Relaxed structures: Cs2CoS2F

A uniaxial stress strained Cs2CoS2F along [0001]. Positive strain is tensile. Indices refer to the conventional cell of the ordered crystal (P-3m1). The atoms and the rest of the lattice relaxed, so that the only stress is the imposed one.

Cs2CoS2F (P-3m1), relaxed in SOGGA11 (VASP):
{"group": "P-3m1", "cell": {"a": 3.865, "c": 11.564}, "sites": [["Co", "1a", 0, 0, 0], ["Cs", "2d", "1/3", "2/3", 0.3111], ["F", "1b", 0, 0, 0.5], ["S", "2d", "1/3", "2/3", 0.9172]]}

Cs2CoS2F (P-3m1), relaxed in LDA+U (Quantum ESPRESSO):
{"group": "P-3m1", "cell": {"a": 3.584, "c": 10.898}, "sites": [["Co", "1a", 0, 0, 0], ["Cs", "2d", "1/3", "2/3", 0.3242], ["F", "1b", 0, 0, 0.5], ["S", "2d", "1/3", "2/3", 0.908]]}

Cs2CoS2F (P-3m1), relaxed in HSE06 (our DFT code):
{"group": "P-3m1", "cell": {"a": 3.669, "c": 11.376}, "sites": [["Co", "1a", 0, 0, 0], ["Cs", "2d", "1/3", "2/3", 0.3259], ["F", "1b", 0, 0, 0.5], ["S", "2d", "1/3", "2/3", 0.9051]]}

Cs2CoS2F (P-3m1), relaxed in ωB97X (VASP):
{"group": "P-3m1", "cell": {"a": 3.663, "c": 11.549}, "sites": [["Co", "1a", 0, 0, 0], ["Cs", "2d", "1/3", "2/3", 0.3272], ["F", "1b", 0, 0, 0.5], ["S", "2d", "1/3", "2/3", 0.9049]]}

Cs2CoS2F (P-3m1), relaxed in LDA (CP2K):
{"group": "P-3m1", "cell": {"a": 3.623, "c": 10.869}, "sites": [["Co", "1a", 0, 0, 0], ["Cs", "2d", "1/3", "2/3", 0.3251], ["F", "1b", 0, 0, 0.5], ["S", "2d", "1/3", "2/3", 0.9084]]}

Cs2CoS2F (P-3m1), +0.75% uniaxial strain along [0001], relaxed in r2SCAN (our DFT code):
{"group": "P-3m1", "cell": {"a": 3.668, "c": 11.431}, "sites": [["Co", "1a", 0, 0, 0], ["Cs", "2d", "1/3", "2/3", 0.3259], ["F", "1b", 0, 0, 0.5], ["S", "2d", "1/3", "2/3", 0.9057]]}

Cs2CoS2F (P-3m1), +0.75% uniaxial strain along [0001], relaxed in PBEsol (our DFT code):
{"group": "P-3m1", "cell": {"a": 3.636, "c": 11.104}, "sites": [["Co", "1a", 0, 0, 0], ["Cs", "2d", "1/3", "2/3", 0.3231], ["F", "1b", 0, 0, 0.5], ["S", "2d", "1/3", "2/3", 0.9091]]}

Cs2CoS2F (P-3m1), +0.75% uniaxial strain along [0001], relaxed in SOGGA11 (VASP):
{"group": "P-3m1", "cell": {"a": 3.862, "c": 11.651}, "sites": [["Co", "1a", 0, 0, 0], ["Cs", "2d", "1/3", "2/3", 0.3111], ["F", "1b", 0, 0, 0.5], ["S", "2d", "1/3", "2/3", 0.9173]]}

Cs2CoS2F (P-3m1), +0.75% uniaxial strain along [0001], relaxed in r2SCAN+rVV10 (our DFT code):
{"group": "P-3m1", "cell": {"a": 3.643, "c": 11.359}, "sites": [["Co", "1a", 0, 0, 0], ["Cs", "2d", "1/3", "2/3", 0.3261], ["F", "1b", 0, 0, 0.5], ["S", "2d", "1/3", "2/3", 0.9051]]}

Cs2CoS2F (P-3m1), +0.75% uniaxial strain along [0001], relaxed in HSE06 (our DFT code):
{"group": "P-3m1", "cell": {"a": 3.664, "c": 11.461}, "sites": [["Co", "1a", 0, 0, 0], ["Cs", "2d", "1/3", "2/3", 0.3258], ["F", "1b", 0, 0, 0.5], ["S", "2d", "1/3", "2/3", 0.9053]]}

Cs2CoS2F (P-3m1), +0.75% uniaxial strain along [0001], relaxed in LDA (CP2K):
{"group": "P-3m1", "cell": {"a": 3.616, "c": 10.951}, "sites": [["Co", "1a", 0, 0, 0], ["Cs", "2d", "1/3", "2/3", 0.325], ["F", "1b", 0, 0, 0.5], ["S", "2d", "1/3", "2/3", 0.9084]]}

Cs2CoS2F (P-3m1), +1.5% uniaxial strain along [0001], relaxed in r2SCAN (our DFT code):
{"group": "P-3m1", "cell": {"a": 3.663, "c": 11.516}, "sites": [["Co", "1a", 0, 0, 0], ["Cs", "2d", "1/3", "2/3", 0.3259], ["F", "1b", 0, 0, 0.5], ["S", "2d", "1/3", "2/3", 0.9059]]}

Cs2CoS2F (P-3m1), +1.5% uniaxial strain along [0001], relaxed in PBEsol (our DFT code):
{"group": "P-3m1", "cell": {"a": 3.63, "c": 11.187}, "sites": [["Co", "1a", 0, 0, 0], ["Cs", "2d", "1/3", "2/3", 0.323], ["F", "1b", 0, 0, 0.5], ["S", "2d", "1/3", "2/3", 0.9092]]}

Cs2CoS2F (P-3m1), +1.5% uniaxial strain along [0001], relaxed in SOGGA11 (VASP):
{"group": "P-3m1", "cell": {"a": 3.86, "c": 11.738}, "sites": [["Co", "1a", 0, 0, 0], ["Cs", "2d", "1/3", "2/3", 0.3111], ["F", "1b", 0, 0, 0.5], ["S", "2d", "1/3", "2/3", 0.9174]]}

Cs2CoS2F (P-3m1), +1.5% uniaxial strain along [0001], relaxed in r2SCAN+rVV10 (our DFT code):
{"group": "P-3m1", "cell": {"a": 3.638, "c": 11.443}, "sites": [["Co", "1a", 0, 0, 0], ["Cs", "2d", "1/3", "2/3", 0.326], ["F", "1b", 0, 0, 0.5], ["S", "2d", "1/3", "2/3", 0.9052]]}

Cs2CoS2F (P-3m1), +1.5% uniaxial strain along [0001], relaxed in HSE06 (our DFT code):
{"group": "P-3m1", "cell": {"a": 3.659, "c": 11.546}, "sites": [["Co", "1a", 0, 0, 0], ["Cs", "2d", "1/3", "2/3", 0.3257], ["F", "1b", 0, 0, 0.5], ["S", "2d", "1/3", "2/3", 0.9054]]}

Cs2CoS2F (P-3m1), +1.5% uniaxial strain along [0001], relaxed in LDA (CP2K):
{"group": "P-3m1", "cell": {"a": 3.61, "c": 11.033}, "sites": [["Co", "1a", 0, 0, 0], ["Cs", "2d", "1/3", "2/3", 0.325], ["F", "1b", 0, 0, 0.5], ["S", "2d", "1/3", "2/3", 0.9085]]}

Cs2CoS2F (P-3m1), +2.25% uniaxial strain along [0001], relaxed in r2SCAN (our DFT code):
{"group": "P-3m1", "cell": {"a": 3.658, "c": 11.601}, "sites": [["Co", "1a", 0, 0, 0], ["Cs", "2d", "1/3", "2/3", 0.3258], ["F", "1b", 0, 0, 0.5], ["S", "2d", "1/3", "2/3", 0.9061]]}

Cs2CoS2F (P-3m1), +2.25% uniaxial strain along [0001], relaxed in PBEsol (our DFT code):
{"group": "P-3m1", "cell": {"a": 3.625, "c": 11.27}, "sites": [["Co", "1a", 0, 0, 0], ["Cs", "2d", "1/3", "2/3", 0.323], ["F", "1b", 0, 0, 0.5], ["S", "2d", "1/3", "2/3", 0.9093]]}

Cs2CoS2F (P-3m1), +2.25% uniaxial strain along [0001], relaxed in SOGGA11 (VASP):
{"group": "P-3m1", "cell": {"a": 3.858, "c": 11.824}, "sites": [["Co", "1a", 0, 0, 0], ["Cs", "2d", "1/3", "2/3", 0.3111], ["F", "1b", 0, 0, 0.5], ["S", "2d", "1/3", "2/3", 0.9175]]}

Cs2CoS2F (P-3m1), +2.25% uniaxial strain along [0001], relaxed in LDA+U (Quantum ESPRESSO):
{"group": "P-3m1", "cell": {"a": 3.566, "c": 11.143}, "sites": [["Co", "1a", 0, 0, 0], ["Cs", "2d", "1/3", "2/3", 0.3242], ["F", "1b", 0, 0, 0.5], ["S", "2d", "1/3", "2/3", 0.9083]]}

Cs2CoS2F (P-3m1), +2.25% uniaxial strain along [0001], relaxed in r2SCAN+rVV10 (our DFT code):
{"group": "P-3m1", "cell": {"a": 3.632, "c": 11.528}, "sites": [["Co", "1a", 0, 0, 0], ["Cs", "2d", "1/3", "2/3", 0.3259], ["F", "1b", 0, 0, 0.5], ["S", "2d", "1/3", "2/3", 0.9054]]}

Cs2CoS2F (P-3m1), +2.25% uniaxial strain along [0001], relaxed in HSE06 (our DFT code):
{"group": "P-3m1", "cell": {"a": 3.654, "c": 11.631}, "sites": [["Co", "1a", 0, 0, 0], ["Cs", "2d", "1/3", "2/3", 0.3256], ["F", "1b", 0, 0, 0.5], ["S", "2d", "1/3", "2/3", 0.9056]]}

Cs2CoS2F (P-3m1), +2.25% uniaxial strain along [0001], relaxed in ωB97X (VASP):
{"group": "P-3m1", "cell": {"a": 3.644, "c": 11.808}, "sites": [["Co", "1a", 0, 0, 0], ["Cs", "2d", "1/3", "2/3", 0.3268], ["F", "1b", 0, 0, 0.5], ["S", "2d", "1/3", "2/3", 0.9055]]}

Cs2CoS2F (P-3m1), +2.25% uniaxial strain along [0001], relaxed in LDA (CP2K):
{"group": "P-3m1", "cell": {"a": 3.603, "c": 11.114}, "sites": [["Co", "1a", 0, 0, 0], ["Cs", "2d", "1/3", "2/3", 0.325], ["F", "1b", 0, 0, 0.5], ["S", "2d", "1/3", "2/3", 0.9086]]}

Cs2CoS2F (P-3m1), +2.25% uniaxial strain along [0001], other dimensions held, relaxed in r2SCAN (our DFT code):
{"group": "P-3m1", "cell": {"a": 3.674, "c": 11.601}, "sites": [["Co", "1a", 0, 0, 0], ["Cs", "2d", "1/3", "2/3", 0.3258], ["F", "1b", 0, 0, 0.5], ["S", "2d", "1/3", "2/3", 0.9063]]}

Cs2CoS2F (P-3m1), +2.25% uniaxial strain along [0001], other dimensions held, relaxed in PBEsol (our DFT code):
{"group": "P-3m1", "cell": {"a": 3.642, "c": 11.27}, "sites": [["Co", "1a", 0, 0, 0], ["Cs", "2d", "1/3", "2/3", 0.323], ["F", "1b", 0, 0, 0.5], ["S", "2d", "1/3", "2/3", 0.9097]]}

Cs2CoS2F (P-3m1), +2.25% uniaxial strain along [0001], other dimensions held, relaxed in SOGGA11 (VASP):
{"group": "P-3m1", "cell": {"a": 3.865, "c": 11.824}, "sites": [["Co", "1a", 0, 0, 0], ["Cs", "2d", "1/3", "2/3", 0.3112], ["F", "1b", 0, 0, 0.5], ["S", "2d", "1/3", "2/3", 0.9178]]}

Cs2CoS2F (P-3m1), +2.25% uniaxial strain along [0001], other dimensions held, relaxed in r2SCAN+rVV10 (our DFT code):
{"group": "P-3m1", "cell": {"a": 3.649, "c": 11.528}, "sites": [["Co", "1a", 0, 0, 0], ["Cs", "2d", "1/3", "2/3", 0.326], ["F", "1b", 0, 0, 0.5], ["S", "2d", "1/3", "2/3", 0.9056]]}

Cs2CoS2F (P-3m1), +2.25% uniaxial strain along [0001], other dimensions held, relaxed in HSE06 (our DFT code):
{"group": "P-3m1", "cell": {"a": 3.669, "c": 11.631}, "sites": [["Co", "1a", 0, 0, 0], ["Cs", "2d", "1/3", "2/3", 0.3256], ["F", "1b", 0, 0, 0.5], ["S", "2d", "1/3", "2/3", 0.9059]]}

Cs2CoS2F (P-3m1), +2.25% uniaxial strain along [0001], other dimensions held, relaxed in LDA (CP2K):
{"group": "P-3m1", "cell": {"a": 3.623, "c": 11.114}, "sites": [["Co", "1a", 0, 0, 0], ["Cs", "2d", "1/3", "2/3", 0.325], ["F", "1b", 0, 0, 0.5], ["S", "2d", "1/3", "2/3", 0.909]]}
